Relaxed surfaces of Y2Hf7N10 (C2/m)

Miller indices refer to the conventional cell with roughly a = 16.8 Å, b = 3.2 Å, c = 9.7 Å, beta = 93.7°. A slab's termination, or an adsorbate's site, needn't be the most stable one. Unless it was free, the lattice is the bulk crystal's, which may come from another functional.

A (001) slab (14 Hf, 20 N and 4 Y atoms), relaxed in r2SCAN:
38
Lattice="3.206 0 0 -1.603 8.3745 0 0 0 32.4499" pbc="T T F"
N 1.603 5.928 7.719
Hf 0 4.667 8.032
N 1.603 3.097 8.354
Y 0 1.479 8.718
N 0 8.24 9.371
Hf 1.603 6.775 9.574
N 0 5.206 10.103
Hf 1.603 3.628 10.604
N 0 2.082 11.007
Hf 1.603 0.567 11.476
N 1.603 7.39 11.914
Hf 0 5.827 12.335
N 1.603 4.315 12.814
Hf 0 2.776 13.272
N 1.603 1.258 13.544
Y 1.603 8.112 14.334
N 0 6.359 14.442
Hf 1.603 4.934 15.088
N 0 3.488 15.26
N 1.603 4.886 17.19
Hf 0 3.441 17.362
N 1.603 2.016 18.008
Y 0 0.262 18.116
N 0 7.117 18.906
Hf 1.603 5.598 19.177
N 0 4.06 19.635
Hf 1.603 2.547 20.115
N 0 0.984 20.535
Hf 0 7.807 20.974
N 1.603 6.293 21.443
Hf 0 4.747 21.846
N 1.603 3.169 22.347
Hf 0 1.599 22.876
N 1.603 0.135 23.079
Y 1.603 6.896 23.732
N 0 5.277 24.096
Hf 1.603 3.708 24.418
N 0 2.447 24.731

A (102) slab (35 Hf, 50 N and 10 Y atoms), relaxed in r2SCAN:
95
Lattice="3.206 0 0 0 35.9015 0 0 0 24.8306" pbc="T T F"
N 1.603 5.797 7.778
Y 0 23.054 7.772
Y 0 3.97 7.89
N 1.603 15.09 7.948
N 1.603 18.24 7.897
N 1.603 21.292 7.868
N 1.603 24.769 7.853
N 1.603 8.838 7.992
N 1.603 11.961 7.991
Hf 0 26.384 7.973
N 1.603 27.675 8.018
N 1.603 2.396 8.072
Hf 0 7.155 8.106
Hf 0 10.386 8.089
Hf 0 13.536 8.068
Hf 0 16.707 8.137
Hf 0 19.787 8.086
N 1.603 35.366 8.08
Hf 0 0.768 8.324
Hf 1.603 34.555 9.913
Hf 1.603 28.048 10.031
Y 1.603 31.257 10.027
N 0 7.334 10.132
N 0 10.298 10.099
N 0 13.621 10.102
N 0 23.113 10.15
Hf 1.603 24.684 10.12
N 0 26.352 10.117
Hf 1.603 21.549 10.174
N 0 29.54 10.189
N 0 32.964 10.185
N 0 0.062 10.274
Hf 1.603 15.173 10.339
Hf 1.603 18.267 10.268
N 0 19.914 10.261
Hf 1.603 8.746 10.445
N 0 16.707 10.364
Y 1.603 11.996 10.645
Y 0 3.386 12.153
Hf 0 6.643 12.197
Hf 0 0.195 12.343
N 1.603 5.121 12.286
N 1.603 8.155 12.395
N 1.603 15.208 12.436
N 1.603 21.659 12.367
N 1.603 24.796 12.424
Hf 0 26.368 12.424
N 1.603 27.998 12.428
Hf 0 29.632 12.415
N 1.603 31.266 12.403
Hf 0 32.897 12.406
N 1.603 34.468 12.407
N 1.603 1.704 12.463
N 1.603 18.242 12.545
Hf 0 23.167 12.488
Hf 0 16.72 12.634
Y 0 19.976 12.678
Y 1.603 11.367 14.186
Hf 1.603 14.617 14.386
N 0 6.655 14.467
Hf 1.603 8.19 14.492
N 0 3.449 14.57
Hf 1.603 5.096 14.562
N 0 23.301 14.557
N 0 26.3 14.645
N 0 29.725 14.641
N 0 0.25 14.681
Hf 1.603 1.813 14.657
N 0 9.742 14.728
N 0 13.065 14.731
N 0 16.029 14.698
N 0 32.912 14.714
Hf 1.603 34.58 14.711
Y 1.603 28.008 14.803
Hf 1.603 31.216 14.8
Hf 1.603 24.71 14.917
Hf 0 22.595 16.507
Hf 0 3.576 16.744
Hf 0 6.656 16.694
Hf 0 12.977 16.742
Hf 0 16.208 16.725
Hf 0 9.827 16.763
N 1.603 11.402 16.84
N 1.603 14.525 16.839
N 1.603 20.967 16.759
N 1.603 23.898 16.751
N 1.603 31.59 16.813
N 1.603 5.123 16.934
N 1.603 8.273 16.883
Y 0 19.393 16.941
Hf 0 32.881 16.858
N 1.603 2.071 16.962
N 1.603 34.496 16.977
Y 0 0.309 17.059
N 1.603 17.566 17.052
